Relaxed surfaces of Zr3TlS (Cmcm)

Miller indices refer to the conventional cell with roughly a = 3.6 Å, b = 12.1 Å, c = 9.7 Å. A slab's termination, or an adsorbate's site, needn't be the most stable one. Unless it was free, the lattice is the bulk crystal's, which may come from another functional.

A (010) slab with S2Zr2 beyond the crystal's formula (S6Tl4Zr14), relaxed in r2SCAN+rVV10:
24
Lattice="3.6259 0 0 0 9.648 0 0 0 28.0778" pbc="T T F"
S 0 4.949 7.823
S 0 9.523 7.823
Zr 0 2.412 8.009
Zr 0 7.236 8.849
Zr 1.813 0.399 9.663
Zr 1.813 4.424 9.663
Tl 0 2.412 11.094
Tl 1.813 7.236 11.108
Zr 0 5.273 12.344
Zr 0 9.199 12.344
Zr 1.813 2.412 13.5
S 1.813 0 14.039
S 1.813 4.824 14.039
Zr 1.813 7.236 14.578
Zr 0 0.449 15.734
Zr 0 4.375 15.734
Tl 1.813 2.412 16.97
Tl 0 7.236 16.983
Zr 1.813 5.223 18.414
Zr 1.813 9.248 18.414
Zr 0 2.412 19.229
Zr 0 7.236 20.069
S 0 0.125 20.255
S 0 4.699 20.255

A (010) slab with S4Zr2 beyond the crystal's formula (S12Tl8Zr26), relaxed in r2SCAN+rVV10:
46
Lattice="3.6259 0 0 0 19.296 0 0 0 28.0778" pbc="T T F"
S 0 9.529 7.816
S 0 5.001 7.881
S 0 14.552 7.865
S 0 19.068 7.93
Zr 0 12.037 8.035
Zr 0 7.279 8.885
Zr 0 16.798 8.945
Zr 1.813 0.268 9.647
Zr 1.813 4.517 9.599
Zr 1.813 10.031 9.67
Zr 1.813 14.076 9.716
Tl 0 2.402 10.975
Tl 0 12.037 11.103
Tl 1.813 7.237 11.155
Tl 1.813 16.859 11.227
Zr 0 5.206 12.276
Zr 0 9.222 12.348
Zr 0 18.904 12.326
Zr 0 14.845 12.381
Zr 1.813 2.399 13.456
Zr 1.813 12.076 13.516
S 1.813 0 14.039
S 1.813 4.813 13.979
S 1.813 9.648 14.039
S 1.813 14.483 14.099
Zr 1.813 7.22 14.562
Zr 1.813 16.897 14.622
Zr 0 4.451 15.697
Zr 0 10.074 15.73
Zr 0 0.392 15.752
Zr 0 14.09 15.801
Tl 1.813 2.437 16.851
Tl 1.813 12.059 16.922
Tl 0 7.259 16.975
Tl 0 16.894 17.103
Zr 1.813 5.22 18.362
Zr 1.813 9.265 18.407
Zr 1.813 19.028 18.431
Zr 1.813 14.779 18.479
Zr 0 2.498 19.133
Zr 0 12.017 19.192
Zr 0 7.259 20.042
S 0 0.228 20.147
S 0 4.744 20.213
S 0 14.295 20.196
S 0 9.767 20.262

A (010) slab with S3TlZr beyond the crystal's formula (S12Tl10Zr28), relaxed in r2SCAN+rVV10:
50
Lattice="3.6259 0 0 0 19.296 0 0 0 32.8171" pbc="T T F"
Tl 0 12.057 7.876
S 1.813 4.949 10.21
S 1.813 9.503 10.225
Zr 1.813 12.062 10.213
S 1.813 14.62 10.208
S 1.813 19.18 10.194
Zr 1.813 2.415 10.386
Zr 1.813 16.897 11.23
Zr 1.813 7.228 11.257
Zr 0 0.407 12.037
Zr 0 4.428 12.05
Zr 0 10.02 12.031
Zr 0 14.092 12.015
Tl 1.813 12.061 13.409
Tl 1.813 2.413 13.476
Tl 0 7.234 13.516
Tl 0 16.887 13.486
Zr 1.813 5.267 14.735
Zr 1.813 9.22 14.71
Zr 1.813 14.907 14.693
Zr 1.813 18.849 14.717
Zr 0 2.416 15.885
Zr 0 12.056 15.861
S 0 0 16.409
S 0 4.825 16.43
S 0 9.648 16.409
S 0 14.471 16.387
Zr 0 16.88 16.932
Zr 0 7.24 16.956
Zr 1.813 0.447 18.1
Zr 1.813 4.389 18.124
Zr 1.813 10.076 18.107
Zr 1.813 14.029 18.082
Tl 0 2.409 19.331
Tl 0 12.062 19.301
Tl 1.813 16.883 19.342
Tl 1.813 7.235 19.408
Zr 0 5.204 20.802
Zr 0 9.276 20.786
Zr 0 14.868 20.767
Zr 0 18.889 20.781
Zr 1.813 2.399 21.588
Zr 1.813 12.068 21.56
Zr 1.813 16.881 22.431
S 1.813 0.116 22.624
S 1.813 4.676 22.609
Zr 1.813 7.234 22.604
S 1.813 9.793 22.592
S 1.813 14.347 22.607
Tl 0 7.239 24.941

A (010) slab with S4Zr8 beyond the crystal's formula (S12Tl8Zr32), relaxed in r2SCAN+rVV10:
52
Lattice="7.2518 0 0 0 9.648 0 0 0 30.3994" pbc="T T F"
Zr 0 5.715 7.804
Zr 0 8.757 7.804
Zr 1.534 2.412 8.989
Zr 5.718 2.412 8.989
S 1.955 4.9 9.05
S 5.296 4.9 9.05
S 1.955 9.571 9.05
S 5.296 9.571 9.05
Zr 1.724 7.236 9.952
Zr 5.528 7.236 9.952
Zr 0 0.388 10.824
Zr 0 4.436 10.824
Zr 3.626 0.448 10.876
Zr 3.626 4.376 10.876
Tl 1.776 2.412 12.235
Tl 5.476 2.412 12.235
Tl 3.626 7.236 12.194
Tl 0 7.236 12.302
Zr 1.829 5.266 13.51
Zr 5.423 5.266 13.51
Zr 1.829 9.206 13.51
Zr 5.423 9.206 13.51
Zr 3.626 2.412 14.627
Zr 0 2.412 14.663
S 3.626 0.006 15.208
S 0 4.83 15.191
S 3.626 4.818 15.208
S 0 9.642 15.191
Zr 3.626 7.236 15.736
Zr 0 7.236 15.772
Zr 1.797 0.442 16.89
Zr 5.455 0.442 16.89
Zr 1.797 4.382 16.89
Zr 5.455 4.382 16.89
Tl 3.626 2.412 18.098
Tl 0 2.412 18.206
Tl 1.85 7.236 18.164
Tl 5.402 7.236 18.164
Zr 0 5.272 19.523
Zr 0 9.2 19.523
Zr 3.626 5.212 19.576
Zr 3.626 9.26 19.576
Zr 1.902 2.412 20.447
Zr 5.35 2.412 20.447
S 1.671 0.077 21.35
S 5.581 0.077 21.35
S 1.671 4.747 21.35
S 5.581 4.747 21.35
Zr 2.092 7.236 21.411
Zr 5.16 7.236 21.411
Zr 3.626 0.891 22.595
Zr 3.626 3.933 22.595

A (010) slab with S4Zr6 beyond the crystal's formula (S12Tl8Zr30), relaxed in r2SCAN+rVV10:
50
Lattice="7.2518 0 0 0 9.648 0 0 0 30.3994" pbc="T T F"
Zr 0 9.226 7.895
S 1.803 4.923 8.933
S 5.449 4.923 8.933
Zr 1.61 2.434 9.064
Zr 5.642 2.434 9.064
S 2.027 9.565 9.105
S 5.225 9.565 9.105
Zr 1.654 7.193 9.906
Zr 5.598 7.193 9.906
Zr 0 0.4 10.821
Zr 3.626 4.394 10.77
Zr 0 4.455 10.816
Zr 3.626 0.467 10.928
Tl 3.626 7.233 12.111
Tl 1.796 2.457 12.247
Tl 5.456 2.457 12.247
Tl 0 7.256 12.3
Zr 1.836 5.289 13.508
Zr 5.416 5.289 13.508
Zr 1.845 9.197 13.522
Zr 5.406 9.197 13.522
Zr 0 2.428 14.648
Zr 3.626 2.401 14.65
S 0 0.011 15.169
S 0 4.839 15.188
S 3.626 4.809 15.212
S 3.626 9.637 15.23
Zr 0 7.247 15.749
Zr 3.626 7.22 15.751
Zr 1.78 0.451 16.877
Zr 5.471 0.451 16.877
Zr 1.79 4.359 16.892
Zr 5.462 4.359 16.892
Tl 3.626 2.392 18.099
Tl 1.83 7.191 18.152
Tl 5.422 7.191 18.152
Tl 0 2.415 18.289
Zr 0 9.181 19.471
Zr 3.626 5.193 19.584
Zr 0 5.254 19.629
Zr 3.626 9.248 19.578
Zr 1.972 2.455 20.494
Zr 5.28 2.455 20.494
S 1.599 0.083 21.295
S 5.652 0.083 21.295
Zr 2.016 7.214 21.335
Zr 5.236 7.214 21.335
S 1.823 4.725 21.466
S 5.429 4.725 21.466
Zr 3.626 0.422 22.504

A (010) slab with S2 beyond the crystal's formula (S6Tl4Zr12), relaxed in r2SCAN+rVV10:
22
Lattice="3.6259 0 0 0 9.648 0 0 0 27.0243" pbc="T T F"
S 0 4.958 7.4
S 0 9.514 7.4
Zr 0 7.236 8.416
Zr 1.813 0.299 9.121
Zr 1.813 4.525 9.121
Tl 0 2.412 10.499
Tl 1.813 7.236 10.71
Zr 0 5.184 11.808
Zr 0 9.288 11.808
Zr 1.813 2.412 12.987
S 1.813 0 13.512
S 1.813 4.824 13.512
Zr 1.813 7.236 14.038
Zr 0 0.36 15.216
Zr 0 4.464 15.216
Tl 1.813 2.412 16.314
Tl 0 7.236 16.525
Zr 1.813 5.123 17.903
Zr 1.813 9.349 17.903
Zr 0 2.412 18.608
S 0 0.134 19.624
S 0 4.69 19.624

A (010) slab with Tl2 beyond the crystal's formula (S4Tl6Zr12), relaxed in r2SCAN+rVV10:
22
Lattice="3.6259 0 0 0 9.648 0 0 0 27.2436" pbc="T T F"
Tl 0 7.236 7.596
Tl 1.813 2.412 7.806
Zr 1.813 5.292 8.956
Zr 1.813 9.18 8.956
Zr 0 2.412 10.159
S 0 4.832 10.602
S 0 9.64 10.602
Zr 0 7.236 11.166
Zr 1.813 0.436 12.302
Zr 1.813 4.388 12.302
Tl 1.813 7.236 13.56
Tl 0 2.412 13.684
Zr 0 5.26 14.941
Zr 0 9.212 14.941
Zr 1.813 2.412 16.077
S 1.813 0.008 16.641
S 1.813 4.816 16.641
Zr 1.813 7.236 17.085
Zr 0 0.468 18.287
Zr 0 4.356 18.287
Tl 0 7.236 19.437
Tl 1.813 2.412 19.647

A (010) slab with S4Tl2Zr2 beyond the crystal's formula (S12Tl10Zr26), relaxed in r2SCAN+rVV10:
48
Lattice="3.6259 0 0 0 19.296 0 0 0 32.8171" pbc="T T F"
Tl 0 12.055 7.834
S 1.813 9.525 10.232
Zr 1.813 12.049 10.174
S 1.813 4.992 10.279
S 1.813 14.571 10.263
S 1.813 19.099 10.305
Zr 1.813 7.275 11.275
Zr 1.813 16.824 11.311
Zr 0 0.29 12.022
Zr 0 4.516 11.995
Zr 0 10.02 12.042
Zr 0 14.094 12.076
Tl 1.813 2.411 13.375
Tl 1.813 12.045 13.414
Tl 0 7.238 13.55
Tl 0 16.871 13.594
Zr 1.813 5.212 14.677
Zr 1.813 9.246 14.71
Zr 1.813 14.841 14.726
Zr 1.813 18.913 14.699
Zr 0 2.407 15.852
Zr 0 12.067 15.872
S 0 0 16.409
S 0 4.817 16.379
S 0 9.648 16.409
S 0 14.478 16.438
Zr 0 7.229 16.945
Zr 0 16.889 16.966
Zr 1.813 0.383 18.118
Zr 1.813 4.455 18.091
Zr 1.813 10.049 18.107
Zr 1.813 14.084 18.14
Tl 0 2.425 19.223
Tl 0 12.058 19.267
Tl 1.813 7.251 19.403
Tl 1.813 16.885 19.442
Zr 0 5.202 20.741
Zr 0 9.276 20.775
Zr 0 14.78 20.822
Zr 0 19.006 20.795
Zr 1.813 2.472 21.506
Zr 1.813 12.021 21.542
S 1.813 0.197 22.512
S 1.813 14.304 22.538
S 1.813 4.725 22.554
Zr 1.813 7.247 22.643
S 1.813 9.771 22.585
Tl 0 7.241 24.983
